Relaxed structures from a DFT study of Mn on La's site in La2O3 (P-3m1)

They can include metastable forms and reference structures, such as a clean host or a free molecule. Learned potentials proposed many of the starting structures, and made any amorphous part.

A periodic cell (La47MnO72, net moment 4 μB), relaxed in r2SCAN:
120
Lattice="0 13.632 0 11.8057 -6.816 0 0 -6.816 -12.2535" pbc="T T T"
O 5.908 -7.974 -11.405
O 9.84 -7.954 -11.366
O 7.837 -4.564 -11.35
O 5.871 -1.162 -11.367
O 1.969 -1.116 -11.396
O 3.928 2.28 -11.367
O 7.844 2.266 -11.36
O 0.098 -4.603 -11.308
O 3.956 -4.541 -11.323
O 11.794 -4.541 -11.35
O 9.833 -1.123 -11.317
O 1.951 5.812 -11.326
Mn 1.269 -6.071 -11.127
La 7.87 -9.088 -10.705
La 5.831 -5.707 -10.695
La 9.816 -5.694 -10.699
La 0.029 -2.267 -10.697
La 3.886 -2.335 -10.702
La 7.84 -2.289 -10.704
La 11.794 -2.295 -10.694
La 1.965 1.141 -10.701
La 5.872 1.117 -10.701
La 9.795 1.16 -10.686
La 3.937 4.577 -10.699
O 0.274 6.98 -9.566
O 9.856 -10.224 -9.26
O 7.89 -6.841 -9.169
O 5.895 -3.41 -9.154
O 9.813 -3.384 -9.196
O 0 0.005 -9.212
O 3.953 0.036 -9.159
O 7.853 -0.015 -9.194
O 5.904 3.404 -9.189
O 1.986 3.46 -9.25
O 4.159 -7.011 -9.046
O 1.939 -3.132 -9.044
La 2.076 5.711 -7.762
La 0.093 9.144 -7.782
La 9.833 -7.935 -7.684
La 7.841 -4.553 -7.683
La 3.932 -4.543 -7.745
La 11.802 -4.511 -7.703
La 9.758 -1.174 -7.689
La 1.965 -1.124 -7.677
La 5.87 -1.128 -7.67
La 3.959 2.27 -7.675
La 7.891 2.264 -7.689
La 5.914 5.671 -7.661
O 9.916 1.112 -7.149
O 0.013 4.632 -7.141
O 1.99 7.949 -7.054
O 11.773 -9.079 -7.009
O 5.9 -5.661 -6.994
O 9.838 -5.657 -7.037
O 3.951 -2.281 -6.992
O 7.842 -2.269 -7
O 5.926 1.142 -6.998
O 1.957 1.199 -7.035
O 3.942 4.512 -6.966
O 7.916 4.508 -7.003
O 11.788 -4.489 -5.279
O 9.819 -1.142 -5.273
O 7.916 2.242 -5.252
O 0.023 9.089 -5.283
O 9.838 -7.923 -5.223
O 3.922 -4.548 -5.246
O 7.862 -4.534 -5.218
O 1.957 -1.125 -5.216
O 5.88 -1.119 -5.177
O 3.95 2.256 -5.211
O 1.987 5.669 -5.238
O 5.917 5.676 -5.185
La 11.792 -9.099 -4.595
La 5.887 -5.675 -4.572
La 9.836 -5.659 -4.587
La 3.914 -2.29 -4.584
La 7.851 -2.266 -4.552
La 9.885 1.136 -4.622
La 1.955 1.16 -4.59
La 3.954 4.526 -4.551
La 7.892 4.528 -4.563
La 0.005 4.58 -4.632
La 1.972 7.943 -4.601
La 5.926 1.165 -4.548
O 5.883 -3.42 -3.053
O 9.85 -3.404 -3.06
O 7.882 -0.005 -3.054
O 11.782 -0.005 -3.104
O 5.967 3.393 -3.088
O 9.873 3.405 -3.085
O 3.916 6.818 -3.054
O 1.945 10.231 -3.059
O 3.803 0.031 -2.97
O 0.002 0.061 -3.045
O 1.906 3.32 -3.025
O 7.911 6.829 -3.023
La 7.85 -4.56 -1.556
La 11.777 -4.514 -1.598
La 5.888 -1.152 -1.561
La 1.962 -1.147 -1.603
La 9.828 -1.133 -1.559
La 11.79 2.281 -1.559
La 1.962 5.684 -1.564
La 5.891 5.656 -1.552
La 3.922 9.081 -1.553
La 7.849 2.255 -1.545
La 9.831 5.705 -1.537
La 3.849 2.206 -1.428
O 3.897 -2.269 -0.891
O 7.867 -2.282 -0.913
O 11.799 -2.278 -0.88
O 5.873 1.119 -0.915
O 9.832 1.14 -0.889
O 3.911 4.512 -0.934
O 7.882 4.541 -0.89
O 11.804 4.552 -0.866
O 5.887 7.931 -0.9
O 1.946 7.956 -0.903
O 9.838 -5.656 -0.848
O 1.821 1.069 -0.69

A periodic cell (La47MnO72, charge -1, net moment 5 μB), relaxed in r2SCAN:
120
Lattice="0 13.632 0 11.8057 -6.816 0 0 -6.816 -12.2535" pbc="T T T"
O 5.92 -7.962 -11.395
O 9.863 -7.967 -11.351
O 0.182 -4.643 -11.359
O 3.753 -4.643 -11.359
O 11.804 -4.509 -11.355
O 5.878 -1.151 -11.351
O 1.968 -1.109 -11.404
O 9.821 -1.145 -11.395
O 3.937 2.307 -11.355
O 1.968 5.896 -11.364
Mn 1.968 -5.675 -11.299
O 7.844 -4.563 -11.347
O 7.897 2.253 -11.347
La 7.88 -9.096 -10.705
La 5.819 -5.695 -10.705
La 9.843 -5.679 -10.698
La 0.058 -2.328 -10.71
La 3.877 -2.328 -10.71
La 7.861 -2.28 -10.705
La 5.898 1.137 -10.698
La 9.922 1.121 -10.705
La 1.968 1.154 -10.703
La 0.029 4.623 -10.711
La 3.906 4.623 -10.711
O 9.916 -10.267 -9.238
O 7.882 -6.835 -9.179
O 5.825 -3.451 -9.238
O 9.825 -3.415 -9.188
O 0.014 0.028 -9.191
O 3.921 0.028 -9.191
O 7.859 -0.019 -9.179
O 5.916 3.401 -9.188
O 1.968 3.499 -9.248
O 4.168 -6.949 -9.085
O 1.968 -3.117 -9.092
O 11.573 -0.133 -9.085
La 1.968 5.718 -7.757
La 9.843 -7.954 -7.695
La 7.866 -4.564 -7.69
La 3.922 -4.546 -7.747
La 11.796 -4.529 -7.688
La 1.968 -1.129 -7.684
La 5.898 -1.138 -7.695
La 9.842 -1.134 -7.686
La 3.945 2.287 -7.688
La 7.875 2.252 -7.69
La 5.899 5.682 -7.686
La 0.014 9.086 -7.747
O 1.968 7.972 -7.078
O 11.782 -9.089 -7.006
O 5.904 -5.653 -7.003
O 9.842 -5.682 -7.025
O 3.959 -2.273 -7.006
O 7.838 -2.307 -7.031
O 5.899 1.134 -7.025
O 1.968 1.195 -7.015
O 9.837 1.163 -7.003
O 0.026 4.532 -7.007
O 3.909 4.531 -7.007
O 7.903 4.509 -7.031
O 3.928 -4.547 -5.255
O 1.968 5.727 -5.279
O 0.007 9.085 -5.255
O 9.815 -7.956 -5.246
O 7.873 -4.555 -5.223
O 11.8 -4.544 -5.214
O 1.968 -1.118 -5.204
O 5.926 -1.14 -5.246
O 9.833 -1.133 -5.214
O 3.941 2.272 -5.214
O 7.868 2.261 -5.224
O 5.908 5.683 -5.214
La 11.792 -9.086 -4.593
La 5.891 -5.671 -4.584
La 9.839 -5.695 -4.575
La 3.949 -2.27 -4.593
La 7.876 -2.286 -4.582
La 5.902 1.121 -4.575
La 9.85 1.145 -4.584
La 1.968 1.153 -4.577
La 7.865 4.53 -4.583
La 0.027 4.561 -4.595
La 3.908 4.561 -4.595
La 1.968 7.974 -4.599
O 11.73 -6.846 -3.103
O 5.895 -3.406 -3.061
O 4.011 -0.03 -3.103
O 9.846 3.41 -3.061
O 1.968 3.502 -3.133
O 0.014 6.823 -3.052
O 3.922 6.823 -3.052
O 1.968 10.223 -3.064
O 9.831 -3.416 -3.045
O 7.856 -0.004 -3.029
O 5.91 3.4 -3.045
O 7.885 6.812 -3.029
La 11.787 -4.532 -1.604
La 1.968 -1.143 -1.611
La 5.91 -1.137 -1.569
La 3.954 2.284 -1.604
La 1.968 5.701 -1.572
La 9.831 5.679 -1.569
La 7.881 -4.557 -1.543
La 9.844 -1.14 -1.549
La 7.86 2.259 -1.543
La 5.897 5.676 -1.549
La 0 9.102 -1.546
La 3.936 9.102 -1.546
O 1.968 1.146 -1.175
O 9.867 -5.669 -0.888
O 3.91 -2.251 -0.899
O 7.883 -2.285 -0.893
O 5.874 1.147 -0.888
O 9.841 1.135 -0.888
O 0.005 4.522 -0.9
O 3.93 4.522 -0.9
O 7.858 4.531 -0.893
O 1.968 7.977 -0.892
O 5.9 7.951 -0.888
O 0.025 11.382 -0.899
